Relaxed structures: OsTi on amorphous HfSiO4

The learned potential PET-MAD made the oxide and the electrode by melting and quenching. DFT then relaxed the atoms toward forces of 0.1 eV/Å.

A periodic stack of oxide and electrode (Hf19O76Os38Si19Ti38), relaxed in r2SCAN:
190
Lattice="10.5 0 0 0 10.5 0 0 0 26.2776" pbc="T T T"
O 7.322 5.122 0.049
Si 6.434 6.495 0.125
O 5.312 3.539 0.152
Si 3.707 3.909 0.177
Si 6.943 3.553 0.257
O 3.567 8.147 0.259
Si 2.958 9.638 0.262
O 3.247 5.475 0.391
O 7.364 7.73 0.526
O 0.12 6.113 0.733
O 6.602 0.02 0.794
Si 10.48 9.979 0.966
O 3.856 0.185 1.167
Si 3.763 6.804 1.196
O 1.602 9.648 1.218
O 5.347 6.465 1.352
O 7.741 3.002 1.539
O 3.248 3.193 1.574
O 0.411 3.449 1.734
O 9.593 8.853 1.659
O 0.043 0.857 1.839
Si 5.341 0.252 1.852
Hf 7.66 8.991 2.009
Hf 9.371 2.511 2.547
Hf 0.483 5.237 2.492
O 2.957 7.064 2.558
O 5.504 9.371 2.726
O 5.484 1.508 2.799
O 8.274 0.228 2.997
Hf 1.718 0.619 3.106
Si 3.257 3.525 3.15
O 2.256 4.725 3.535
O 9.478 4.39 3.584
O 3.006 2.05 3.842
O 4.678 3.879 3.87
O 7.406 8.201 3.864
O 0.726 6.671 4.119
O 0.383 1.634 4.226
O 8.306 2.259 4.334
O 4.978 6.859 4.267
O 1.793 9.691 4.312
Si 8.056 0.655 4.528
Hf 2.893 6.78 4.6
Hf 5.43 8.914 4.735
Hf 5.072 1.833 4.774
O 7.486 5.768 4.855
O 6.584 0.254 5.045
O 4.157 0.06 5.16
Si 7.769 7.325 5.169
Hf 5.494 5.097 5.316
O 6.493 3.249 5.486
Hf 8.558 3.992 5.487
Si 0.112 6.817 5.618
O 9.252 7.708 5.647
O 9.168 0.256 5.653
Si 10.376 1.382 5.775
O 3.811 8.249 5.864
O 3.627 5.561 6.067
O 10.186 5.351 6.154
O 1.387 7.55 6.348
O 6.683 7.892 6.282
Hf 2.6 9.873 6.329
O 9.892 2.767 6.421
O 1.014 0.693 6.703
Os 5.449 2.904 7.343
Ti 4.72 8 7.826
Ti 3.975 4.921 7.935
Os 7.341 4.649 8.06
Ti 10.034 4.841 8.09
Ti 7.56 7.076 8.234
Ti 1.583 7.351 8.411
Ti 1.102 0.788 8.802
Os 5.054 1.001 8.814
Ti 9.071 9.43 8.912
Os 3.181 9.796 8.909
Os 1.914 4.944 9.346
Os 8.712 2.839 9.514
Ti 3.339 2.615 9.551
Os 5.76 6.021 9.587
Os 9.99 6.934 9.609
Os 6.03 8.925 9.685
Ti 6.217 3.268 9.809
Os 3.583 7.406 10.058
Os 7.166 0.647 10.236
Os 9.828 0.615 10.503
Ti 0.399 3.233 10.533
Ti 8.363 5.199 10.642
Ti 1.172 8.963 10.915
Os 8.371 8.65 11.043
Os 2.233 0.975 11.112
Ti 3.924 5.051 11.294
Ti 4.208 9.715 11.389
Os 1.326 6.128 11.486
Os 5.045 2.155 11.607
Ti 6.054 7.347 11.783
Os 6.196 4.546 12.049
Ti 8.353 2.638 12.142
Os 2.394 3.322 12.3
Os 9.544 6.803 12.413
Os 3.132 7.451 12.65
Ti 6.823 10.463 12.553
Ti 0.503 1.418 12.897
Os 10.433 4.266 12.862
Os 9.76 9.731 12.925
Os 2.281 9.804 13.462
Ti 4.016 1.141 13.561
Os 7.922 5.299 13.578
Os 4.99 8.947 13.846
Os 4.398 3.781 13.908
Ti 0.655 7.887 13.851
Os 6.64 2.518 14.026
Ti 2.205 5.392 13.979
Ti 5.01 6.255 14.207
Ti 7.956 7.979 14.496
Ti 8.74 0.69 14.658
Os 9.231 3.247 14.882
Ti 1.857 2.672 14.964
Os 6.267 0.146 15.155
Ti 9.84 5.698 15.439
Ti 3.025 7.938 15.464
Ti 0.947 10.307 15.578
Ti 6.87 4.98 15.787
Os 3.61 0.274 16.043
Ti 4.895 2.551 16.138
Os 3.364 4.951 16.148
Os 6.07 8.047 16.181
Os 10.326 8.02 16.339
Os 7.46 2.029 16.626
Os 0.978 4.074 16.778
Os 10.189 1.672 16.928
Os 8.316 9.813 16.874
Ti 8.784 3.941 17.436
Ti 4.604 6.557 17.415
Os 2.291 9.075 17.438
Ti 1.401 6.481 17.455
Ti 8.23 7.347 17.534
Ti 5.731 10.285 17.477
Ti 2.317 1.643 17.63
Ti 0.198 10.011 18.303
Ti 8.318 0.898 18.686
Hf 0.315 2.852 19.287
O 9.11 4.08 19.44
O 2.211 2.045 19.69
O 8.964 6.812 19.699
O 10.171 0.833 19.993
O 6.807 5.23 20.236
Si 8.397 5.293 20.227
O 7.854 0.503 20.795
O 3.892 3.765 20.761
Si 2.822 2.635 21.124
O 6.085 2.384 21.178
Si 9.682 7.033 21.244
O 0.766 7.22 21.347
Si 9.362 0.926 21.422
Hf 5.625 4.31 21.546
O 9.186 5.5 21.662
Si 6.574 0.994 21.752
O 9.32 2.488 21.85
O 1.555 3.401 21.839
O 5.488 10.327 21.905
O 8.862 8.123 22.077
O 3.311 1.527 22.221
O 2.03 9.542 22.644
O 9.874 10.464 22.558
O 4.567 5.645 22.707
O 6.518 7.427 22.779
O 6.99 4.258 23.04
Hf 1.958 7.505 22.962
Hf 3.889 10.32 23.124
O 7.357 1.323 23.181
Si 7.926 7.932 23.41
O 3.984 8.063 23.358
Hf 8.447 3.203 23.543
Si 5.167 6.908 23.492
Hf 1.421 3.567 23.839
O 1.541 5.729 23.917
Hf 0.652 10.32 24.05
O 0.701 1.78 24.162
O 7.663 9.291 24.238
O 0.662 8.067 24.349
O 10.007 4.261 24.399
O 8.63 6.843 24.368
O 5.11 0.329 24.634
Hf 6.945 0.425 25.003
O 5.558 6.652 25.047
O 2.945 3.403 25.139
Hf 10.367 6.242 25.076
O 2.585 10.181 25.079
O 7.528 2.538 25.349
O 10.029 10.255 25.746

A periodic stack of oxide and electrode (Hf19O76Os38Si19Ti38), relaxed in r2SCAN:
190
Lattice="10.5 0 0 0 10.5 0 0 0 25.7201" pbc="T T T"
Si 9.29 6.842 0.107
O 7.808 3.477 0.168
O 5.303 6.515 0.457
O 8.979 8.421 0.493
O 9.097 0.752 0.637
O 4.041 10.343 0.589
Hf 5.839 3.077 0.718
O 1.868 8.434 0.752
O 4.054 4.222 1.039
O 6.085 9.014 1.01
Hf 2.04 0.301 1.245
O 6.143 1.212 1.232
O 9.11 6.165 1.594
Si 5.379 10.36 1.644
O 0.147 3.724 1.741
Si 5.588 7.563 1.655
O 2.669 1.994 1.804
O 1.988 5.883 1.919
Hf 2.042 3.9 2.145
Si 9.213 0.737 2.239
Hf 8.849 4.037 2.367
O 0.335 0.441 2.507
O 4.259 7.837 2.514
O 6.359 3.808 2.621
O 6.788 7.166 2.634
Hf 2.207 7.605 2.679
Hf 8.555 7.977 2.731
O 8.457 9.938 2.837
O 8.718 2.128 2.853
O 2.52 9.714 3.015
O 5.24 10.255 3.218
O 0.33 8.197 3.533
O 1.842 3.939 4.065
O 9.229 4.827 4.137
O 4.607 5.259 4.129
Si 5.621 3.922 4.167
Hf 1.154 10.423 4.41
O 4.78 2.577 4.542
O 2.9 7.389 4.586
Hf 4.292 9.175 4.569
O 8.659 7.822 4.734
O 0.673 1.713 4.95
Si 10.222 7.919 5.072
Si 4.042 6.33 5.232
O 2.931 0.046 5.307
Si 1.376 3.106 5.346
O 6.702 4.215 5.316
Si 9.761 5.168 5.604
O 0.212 6.496 5.622
O 5.09 7.552 5.623
O 0.277 9.238 5.87
Hf 4.291 1.442 6.195
O 0.269 3.997 6.19
O 5.306 10.098 6.154
O 2.653 2.804 6.285
O 3.381 5.591 6.481
O 8.738 5.281 6.886
O 5.964 2.156 7.052
Hf 6.869 4.035 7.338
Ti 5.239 8.555 7.636
Ti 7.026 0.599 7.888
Ti 0.632 9.59 7.991
Ti 2.672 3.128 8.223
Ti 3.265 6.221 8.236
Ti 10.056 4.266 8.347
Ti 8.288 6.836 8.371
Os 0.885 7.137 8.823
Os 8.468 2.465 8.948
Os 3.044 8.682 8.898
Os 2.909 0.723 8.955
Os 6.121 6.209 8.982
Os 0.606 2.013 9.157
Os 5.371 2.293 9.248
Os 9.209 0.03 9.271
Os 7.093 8.969 9.498
Os 1.776 4.746 9.912
Ti 4.707 4.477 9.973
Ti 5.013 0.064 10.118
Ti 9.713 8.239 10.173
Ti 7.555 4.314 10.404
Ti 4.694 7.669 10.406
Os 9.802 5.69 10.501
Ti 7.595 1.226 10.944
Ti 0.613 0.22 11.019
Ti 2.73 2.503 10.961
Ti 1.781 7.442 11.096
Ti 10.211 3.084 11.243
Ti 7.359 7.113 11.312
Os 2.948 9.916 11.565
Os 3.545 5.583 11.947
Ti 5.375 2.661 12.073
Os 6.08 9.488 12.211
Ti 8.661 9.539 12.349
Os 5.945 5.215 12.518
Os 0.868 5.004 12.591
Os 9.916 7.414 12.706
Ti 8.698 5.13 12.871
Os 1.643 1.682 12.966
Os 7.717 2.908 12.953
Ti 3.974 8.067 12.95
Os 9.599 1.135 13.275
Ti 1.314 9.236 13.58
Ti 3.84 0.54 13.686
Ti 3.039 3.955 13.789
Os 2.107 6.765 14.037
Ti 6.95 0.852 14.124
Ti 0.025 3.27 14.384
Ti 7.595 7.449 14.351
Os 5.222 3.099 14.662
Os 5.734 9.188 14.673
Os 9.484 9.451 14.849
Ti 4.899 6.213 14.941
Os 7.192 4.76 15.013
Ti 10.003 6.22 15.019
Os 3.343 8.888 15.325
Os 2.641 2.293 15.62
Os 1.261 0.175 15.851
Os 9.336 1.453 16.03
Os 1.55 4.971 16.002
Os 4.849 0.761 16.102
Os 0.967 7.931 16.25
Os 7.399 10.262 16.429
Os 6.975 2.383 16.558
Os 9.184 4.251 16.632
Os 8.612 7.541 16.738
Os 3.372 6.598 16.816
Ti 3.972 3.967 16.868
Os 5.99 7.885 16.892
Ti 0.666 2.737 17.205
Ti 6.856 5.654 17.251
Ti 9.951 9.754 17.344
Ti 2.69 9.385 17.626
Si 2.952 1.542 17.928
Ti 0.194 6.076 17.896
Ti 5.545 10.203 18.177
Ti 8.3 2.721 18.498
O 3.951 2.924 18.57
Si 4.5 7.443 18.682
O 1.518 2.191 18.857
O 4.003 9.038 19.273
O 0.67 6.081 19.691
O 5.299 0.748 19.88
O 7.093 3.034 20.099
O 4.697 6.662 20.125
Hf 5.101 2.719 20.201
O 9.429 2.049 20.477
Hf 0.875 2.14 20.757
Hf 3.674 10.401 20.863
O 1.53 0.173 20.961
Si 0.658 5.564 21.199
O 3.428 1.986 21.33
O 0.937 3.994 21.35
O 4.292 4.404 21.501
Si 4.977 5.893 21.497
O 7.682 0.132 21.735
O 6.517 5.579 21.725
O 2.658 8.735 21.685
Hf 7.855 2.127 21.829
O 9.772 6.023 21.899
O 1.855 6.237 22.079
O 5.847 2.307 22.236
O 5.217 9.725 22.285
O 7.48 8.026 22.404
Si 2.802 7.401 22.549
Si 6.834 9.479 22.454
O 4.303 6.818 22.697
O 0.674 1.574 22.847
Hf 8.076 6.112 22.765
Hf 1.351 10.075 22.895
Hf 4.152 3.08 23.126
O 8.245 3.872 23.168
O 3.197 0.281 23.378
O 10.112 9.518 23.683
O 2.144 8.123 23.925
O 8.367 1.543 23.958
O 2.401 3.11 24.14
O 6.802 9.841 24.135
Si 1.044 2.268 24.286
Hf 4.843 0.07 24.37
Si 8.68 3.052 24.523
O 4.99 4.527 24.465
O 5.048 1.968 24.724
O 8.266 6.3 24.735
O 10.283 3.173 24.783
Hf 8.712 10.094 24.864
O 1.254 0.895 25.194
O 2.888 6.129 25.183
O 0.299 6.668 25.25
Si 1.769 7.297 25.313
Si 4.253 5.399 25.616

A periodic stack of oxide and electrode (Hf19O76Os38Si19Ti38), relaxed in r2SCAN:
190
Lattice="10.5 0 0 0 10.5 0 0 0 26.6142" pbc="T T T"
O 3.575 10.046 0.055
O 9.187 3.762 0.167
Si 8.466 9.123 0.267
O 8.205 0.23 0.503
Hf 7.408 4.374 0.735
O 5.186 7.729 0.659
O 1.698 3.29 0.768
O 1.082 0.547 0.886
O 3.862 1.894 1.246
Hf 0.02 4.558 1.3
O 2.268 8.128 1.318
O 6.84 2.412 1.595
O 8.34 8.204 1.579
Si 7.298 0.84 1.71
Hf 4.443 9.192 1.796
O 5.97 10.418 1.782
O 5.604 4.741 1.98
O 8.631 5.286 2.08
Hf 1.853 1.803 2.195
O 0.406 6.454 2.469
O 0.107 2.936 2.697
Hf 4.967 2.866 2.736
Si 1.773 7.339 2.665
O 2.993 10.424 2.817
O 8.252 0.708 3.061
Hf 8.866 7.008 3.112
O 3.03 6.457 3.184
O 5.083 8.268 3.423
O 3.059 3.148 3.482
Hf 5.048 6.097 3.454
O 1.292 8.568 3.677
O 7.002 6.644 3.806
O 1.044 0.841 4.041
O 5.18 1.47 3.997
Si 2.025 9.994 4.068
O 8.48 8.779 4.269
Hf 9.998 2.431 4.529
O 8.149 3.187 4.536
O 5.488 4.165 4.498
Si 8.218 10.369 4.455
O 9.401 6.071 5.013
Hf 6.389 8.239 5.088
O 6.733 10.274 5.102
O 0.87 3.825 5.154
O 2.981 9.698 5.347
Si 6.815 3.62 5.376
O 4.956 6.757 5.425
O 9.2 0.673 5.479
Hf 2.874 3.584 5.541
Hf 4.824 0.581 5.761
O 3.179 1.748 6.147
O 2.823 5.58 6.138
O 6.223 2.364 6.229
O 7.347 4.837 6.331
Si 8.361 6.09 6.28
Hf 0.696 5.574 6.386
Hf 3.46 7.748 6.4
O 1.364 7.611 6.538
O 5.071 9.117 6.538
O 7.521 7.449 6.565
O 9.474 6.227 7.464
Ti 9.009 0.556 7.61
Ti 6.089 2.085 8.147
Ti 1.351 8.74 8.127
Ti 2.829 1.704 8.157
Ti 3.081 5.38 8.158
Os 1.219 3.873 8.538
Ti 8.059 8.049 8.512
Ti 4.981 9.633 8.57
Ti 9.185 3.159 8.832
Os 7.194 0.128 9.299
Os 4.201 3.444 9.259
Ti 10.255 5.889 9.308
Os 3.548 7.667 9.397
Os 9.895 9.642 9.367
Os 0.356 1.412 9.594
Ti 5.516 5.558 9.655
Os 6.944 3.237 10.242
Os 7.968 5.802 10.166
Os 6.226 8.107 10.165
Os 0.965 7.731 10.34
Ti 2.399 10.298 10.643
Os 2.477 2.47 10.756
Ti 5.318 1.152 10.942
Ti 2.43 5.374 10.894
Ti 10.422 3.628 11.092
Ti 8.884 8.041 11.095
Ti 8.612 1.398 11.161
Os 4.486 9.28 11.716
Os 4.631 6.476 11.815
Ti 4.686 3.901 12.02
Os 7.26 9.941 12.024
Ti 7.699 4.619 12.307
Os 2.429 7.686 12.347
Os 0.201 9.325 12.37
Os 0.72 1.242 12.463
Ti 0.071 6.005 12.555
Ti 6.751 7.468 12.792
Os 3.628 1.524 12.872
Os 1.831 3.792 12.893
Os 6.623 2.306 13.094
Os 9.57 3.278 13.48
Ti 2.538 9.849 13.603
Os 8.761 8.628 13.914
Ti 8.554 0.902 14.014
Ti 2.939 5.698 14.041
Ti 5.667 10.291 13.958
Os 5.706 5.264 14.145
Os 4.555 7.91 14.183
Os 8.655 6.034 14.342
Os 0.785 7.543 14.399
Ti 1.439 2.154 14.774
Ti 4.596 2.973 14.757
Ti 7.626 3.765 15.219
Ti 0.2 10.03 15.171
Ti 0.122 4.757 15.284
Ti 6.786 7.467 15.605
Os 3.63 0.57 15.651
Os 6.426 1.479 16.088
Os 8.106 10.065 16.094
Os 9.569 2.072 16.255
Os 4.218 6.426 16.294
Ti 2.579 8.648 16.295
Os 2.954 3.832 16.394
Os 9.522 7.717 16.396
Os 5.312 9.269 16.524
Os 1.722 6.241 16.565
Os 1.604 0.996 17.027
Ti 5.574 4.505 17.061
Ti 4.252 1.87 17.544
Ti 8.292 5.864 17.509
Os 10.245 9.97 17.519
Ti 0.912 3.221 17.642
Ti 7.83 2.463 17.81
Os 6.146 6.858 18.066
Ti 7.318 8.957 18.138
Ti 0.306 7.319 18.312
O 9.571 5.764 19.069
O 0.643 3.788 19.696
O 8.435 3.438 19.924
Si 9.687 4.503 20.035
O 7.1 9.312 20.172
O 3.133 3.107 20.383
Hf 6.923 7.346 20.669
O 5.932 3.222 20.847
Si 1.86 3.978 20.827
O 7.691 1.271 20.938
O 5.154 0.409 21.014
Si 7.466 2.857 21.15
O 2.079 5.583 21.068
Si 6.722 10.492 21.222
Hf 4.453 2.187 21.589
O 9.742 4.857 21.576
O 8.63 7.131 21.702
O 2.239 8.187 21.939
O 5.48 7.051 21.972
O 1.228 3.348 22.174
Si 2.033 6.632 22.336
O 7.792 3.381 22.648
Si 9.511 6.101 22.579
O 2.449 1.217 22.744
O 7.069 9.952 22.709
O 0.528 6.524 23.027
O 3.631 3.388 23.142
Hf 2.662 9.746 23.108
O 3.32 6.251 23.308
Si 4.95 6.4 23.34
O 5.575 1.705 23.364
Si 2.121 2.735 23.375
O 5.783 4.934 23.489
Si 7.371 4.431 23.827
O 8.532 5.561 23.805
O 4.449 9.624 23.849
Hf 6.07 10.458 24.316
O 1.643 9.455 24.64
O 1.43 3.353 24.694
O 5.406 7.206 24.664
Hf 4.892 3.126 24.769
O 3.342 1.787 25.219
O 6.932 3.665 25.212
O 3.667 4.354 25.79
O 7.17 8.763 25.803
O 5.597 1.255 25.928
Si 2.062 4.143 26.008
Si 6.193 7.377 26.077
O 9.939 8.919 26.29
O 1.127 5.404 26.413
O 7.084 6.097 26.394
Si 4.04 1.065 26.463
Hf 1.347 9.389 26.585
